Relaxed structures: Fm-3m Au(111) on C2/c Al2Ge2O7(110)

14 cells of Au(111) on 2 of Al2Ge2O7(110), with [2-1-1] along [1-12]; the film is strained by +1.6% and −5.0% in the plane and +2.2% along its normal. The learned potential PET-MAD placed the film on the substrate, for up to three pairs of terminations. DFT then relaxed up to 6 Å on each side of the interface, with the rest of the substrate held and the rest of the film rigid, and the same atoms of each slab alone.

The interface (Al32Au70Ge32O112), relaxed in r2SCAN+rVV10:
246
Lattice="-2.9572 9.4292 0 -10.4957 0 0 0 0 46.08" pbc="T T F"
O -6.694 3.613 7.055
O -1.446 3.613 7.055
O -6.44 0.618 7.744
O -1.192 0.618 7.744
Ge -7.13 2.161 7.858
Ge -1.882 2.161 7.858
O -8.848 2.115 8.133
O -3.601 2.115 8.133
Al -11.376 4.577 8.409
Al -6.128 4.577 8.409
O -9.766 5.119 8.376
O -4.518 5.119 8.376
O -10.373 7.612 9.115
O -7.94 7.618 9.055
O -5.125 7.612 9.115
O -2.692 7.618 9.055
Al -9.197 8.983 9.154
Al -3.949 8.983 9.154
O -11.299 2.892 9.443
O -6.051 2.892 9.443
Ge -8.973 6.212 9.466
Ge -3.726 6.212 9.466
O -7.35 5.049 9.605
O -2.102 5.049 9.605
Ge -9.647 2.067 9.697
Ge -4.399 2.067 9.697
O -10.021 0.38 9.973
O -4.773 0.38 9.973
Al -11.757 8.327 10.016
Al -6.51 8.327 10.016
O -7.446 0.249 10.424
O -2.198 0.249 10.424
O -8.786 2.976 10.839
O -3.538 2.976 10.839
Al -7.179 3.669 10.892
Al -1.932 3.669 10.892
O -9.349 5.996 11.18
O -4.101 5.996 11.18
O -11.896 7.479 11.522
O -6.648 7.479 11.522
O -6.387 2.292 12.005
O -1.139 2.292 12.005
Ge -7.071 0.651 12.11
Ge -1.823 0.651 12.11
Ge -10.847 6.246 12.057
Ge -5.599 6.246 12.057
O -11.626 4.652 12.177
O -6.378 4.652 12.177
O -8.984 8.917 12.8
O -3.736 8.917 12.8
O -8.593 0.866 12.929
O -3.345 0.866 12.929
Al -10.93 3.299 13.357
Al -5.682 3.299 13.357
O -9.354 4.014 13.488
O -4.106 4.014 13.488
O -10.441 6.756 13.694
O -5.194 6.756 13.694
Al -8.915 7.802 14.129
Al -3.667 7.802 14.129
O -7.824 6.352 14.287
O -2.577 6.352 14.287
O -10.661 1.816 14.516
O -5.413 1.816 14.516
Ge -9.188 0.838 14.569
Ge -3.941 0.838 14.569
O -6.834 3.709 14.708
O -1.586 3.709 14.708
Ge -8.306 4.687 14.655
Ge -3.058 4.687 14.655
O -12.627 8.601 14.937
O -7.379 8.601 14.937
Al -11.537 7.152 15.095
Al -6.289 7.152 15.095
O -10.01 8.198 15.53
O -4.762 8.198 15.53
O -8.141 1.51 15.736
O -2.893 1.51 15.736
Al -6.564 2.226 15.867
Al -1.316 2.226 15.867
O -8.901 4.659 16.295
O -3.654 4.659 16.295
O -11.467 6.037 16.424
O -6.22 6.037 16.424
O -5.869 0.885 17.037
O -0.622 0.885 17.037
Ge -10.435 4.859 17.102
Ge -5.187 4.859 17.102
O -11.187 3.259 17.231
O -5.939 3.259 17.231
Ge -9.579 8.714 17.166
Ge -4.331 8.714 17.166
O -8.546 7.536 17.844
O -3.299 7.536 17.844
O -11.113 8.914 17.973
O -5.865 8.914 17.973
Al -10.493 1.917 18.401
Al -5.245 1.917 18.401
O -8.916 2.633 18.532
O -3.668 2.633 18.532
O -10.004 5.375 18.738
O -4.756 5.375 18.738
Al -8.477 6.421 19.172
Al -3.229 6.421 19.172
O -7.387 4.971 19.331
O -2.139 4.971 19.331
O -10.223 0.435 19.56
O -4.975 0.435 19.56
Ge -11.708 8.886 19.613
Ge -6.46 8.886 19.613
Ge -7.868 3.305 19.699
Ge -2.62 3.305 19.699
O -6.396 2.327 19.752
O -1.148 2.327 19.752
O -12.19 7.22 19.981
O -6.942 7.22 19.981
Al -11.099 5.771 20.139
Al -5.851 5.771 20.139
O -9.572 6.817 20.574
O -4.325 6.817 20.574
O -7.703 0.129 20.78
O -2.455 0.129 20.78
Al -6.126 0.845 20.911
Al -0.879 0.845 20.911
O -8.464 3.278 21.339
O -3.216 3.278 21.339
O -11.03 4.655 21.468
O -5.782 4.655 21.468
O -8.381 8.903 22.068
O -3.13 8.905 22.072
O -10.731 1.882 22.239
O -5.485 1.881 22.243
Ge -9.987 3.497 22.159
Ge -4.739 3.497 22.162
Ge -9.136 7.301 22.229
Ge -3.894 7.307 22.231
O -8.127 6.143 22.963
O -2.906 6.153 22.997
O -10.628 7.589 23.11
O -5.384 7.597 23.108
Al -10.022 0.549 23.368
Al -4.765 0.538 23.361
O -8.436 1.226 23.466
O -3.187 1.224 23.465
O -9.567 3.936 23.803
O -4.337 3.925 23.817
O -1.708 3.667 24.338
O -6.944 3.653 24.397
Al -8.087 5.105 24.395
Al -2.868 5.091 24.414
Ge -7.45 2.002 24.61
Ge -2.205 2.024 24.598
O -7.46 8.475 24.637
O -5.985 0.977 24.665
O -0.737 1.013 24.662
Ge -11.265 7.49 24.729
Ge -5.973 7.488 24.743
O -12.724 8.511 24.665
O -11.78 5.878 25.138
O -6.49 5.867 25.144
Al -10.599 4.477 25.227
Al -5.353 4.413 25.28
O -9.158 5.372 25.745
Al -8.761 8.982 25.737
O -3.905 5.284 25.809
Al -3.489 9.079 25.797
O -10.244 8.164 25.955
O -4.942 8.18 25.956
O -8.111 1.806 26.232
O -2.864 1.792 26.221
O -10.789 3.216 26.473
O -5.5 3.129 26.555
Ge -4.381 1.913 27.067
Ge -9.616 2.112 27.061
O -5.121 0.277 27.159
O -10.363 0.483 27.186
Au -3.433 4.468 28.865
Au -8.34 5.732 28.904
Au -5.526 6.445 29.049
Au -6.241 3.791 29.077
Au -11.124 5.104 29.087
Au -2.741 7.041 29.145
Au -10.375 7.735 29.121
Au -8.992 3.028 29.244
Au -7.597 8.408 29.191
Au -6.822 1.048 29.294
Au -1.317 2.45 29.296
Au -4.848 9.118 29.275
Au -9.525 0.209 29.376
Au -4.011 1.837 29.447
Au -4.954 4.853 31.539
Au -10.536 3.531 31.648
Au -7.744 4.199 31.558
Au -2.173 5.511 31.572
Au -9.84 6.181 31.567
Au -7.077 6.869 31.554
Au -4.287 7.526 31.624
Au -9.211 8.875 31.617
Au -3.491 0.139 31.657
Au -0.712 0.82 31.653
Au -8.418 1.483 31.677
Au -5.666 2.188 31.686
Au -2.831 2.871 31.723
Au -11.98 8.175 31.666
Au -5.074 0.58 34.029
Au -2.286 1.253 34.029
Au -9.995 1.926 34.029
Au -7.207 2.6 34.029
Au -4.419 3.273 34.029
Au -1.632 3.947 34.029
Au -9.34 4.62 34.029
Au -6.553 5.294 34.029
Au -3.765 5.968 34.029
Au -11.473 6.641 34.029
Au -8.686 7.315 34.029
Au -5.898 7.988 34.029
Au -3.11 8.662 34.029
Au -10.819 9.335 34.029
Au -9.494 0.355 36.458
Au -6.706 1.029 36.458
Au -3.919 1.702 36.458
Au -1.131 2.376 36.458
Au -8.839 3.049 36.458
Au -6.052 3.723 36.458
Au -3.264 4.396 36.458
Au -10.973 5.07 36.458
Au -8.185 5.743 36.458
Au -5.397 6.417 36.458
Au -2.61 7.09 36.458
Au -10.318 7.764 36.458
Au -7.531 8.437 36.458
Au -4.743 9.111 36.458
Au -3.413 0.136 38.954
Au -0.625 0.81 38.954
Au -8.334 1.483 38.954
Au -5.546 2.157 38.954
Au -2.758 2.83 38.954
Au -10.467 3.504 38.954
Au -7.679 4.177 38.954
Au -4.891 4.851 38.954
Au -2.104 5.524 38.954
Au -9.812 6.198 38.954
Au -7.025 6.871 38.954
Au -4.237 7.545 38.954
Au -11.945 8.218 38.954
Au -9.158 8.892 38.954

The strained slab of Fm-3m Au(111) alone (Au70), relaxed in r2SCAN+rVV10:
70
Lattice="-2.9572 9.4292 0 -10.4957 0 0 0 0 23.04" pbc="T T F"
Au -9.654 0.415 6.673
Au -6.866 1.088 6.673
Au -4.079 1.762 6.673
Au -1.291 2.435 6.673
Au -8.999 3.109 6.673
Au -6.212 3.782 6.673
Au -3.424 4.456 6.673
Au -11.133 5.129 6.673
Au -8.345 5.803 6.673
Au -5.558 6.476 6.673
Au -2.77 7.15 6.673
Au -10.478 7.823 6.673
Au -7.691 8.497 6.673
Au -4.903 9.171 6.673
Au -3.527 0.185 9.126
Au -0.74 0.858 9.126
Au -8.448 1.532 9.126
Au -5.66 2.205 9.126
Au -2.872 2.878 9.126
Au -10.58 3.552 9.126
Au -7.793 4.226 9.126
Au -5.005 4.899 9.126
Au -2.218 5.573 9.126
Au -9.926 6.246 9.126
Au -7.139 6.92 9.126
Au -4.351 7.593 9.126
Au -12.06 8.267 9.126
Au -9.272 8.94 9.126
Au -5.13 0.63 11.52
Au -2.342 1.303 11.52
Au -10.05 1.977 11.52
Au -7.263 2.65 11.52
Au -4.475 3.324 11.52
Au -1.688 3.997 11.52
Au -9.396 4.671 11.52
Au -6.608 5.345 11.52
Au -3.821 6.018 11.52
Au -11.529 6.691 11.52
Au -8.741 7.365 11.52
Au -5.954 8.039 11.52
Au -3.166 8.712 11.52
Au -10.874 9.386 11.52
Au -9.55 0.406 13.949
Au -6.762 1.079 13.949
Au -3.975 1.753 13.949
Au -1.187 2.426 13.949
Au -8.895 3.1 13.949
Au -6.108 3.773 13.949
Au -3.32 4.447 13.949
Au -11.028 5.12 13.949
Au -8.241 5.794 13.949
Au -5.453 6.467 13.949
Au -2.666 7.141 13.949
Au -10.374 7.814 13.949
Au -7.586 8.488 13.949
Au -4.799 9.161 13.949
Au -3.469 0.187 16.445
Au -0.681 0.86 16.445
Au -8.389 1.534 16.445
Au -5.602 2.207 16.445
Au -2.814 2.881 16.445
Au -10.522 3.554 16.445
Au -7.735 4.228 16.445
Au -4.947 4.901 16.445
Au -2.16 5.575 16.445
Au -9.868 6.248 16.445
Au -7.08 6.922 16.445
Au -4.293 7.595 16.445
Au -12.001 8.269 16.445
Au -9.213 8.942 16.445
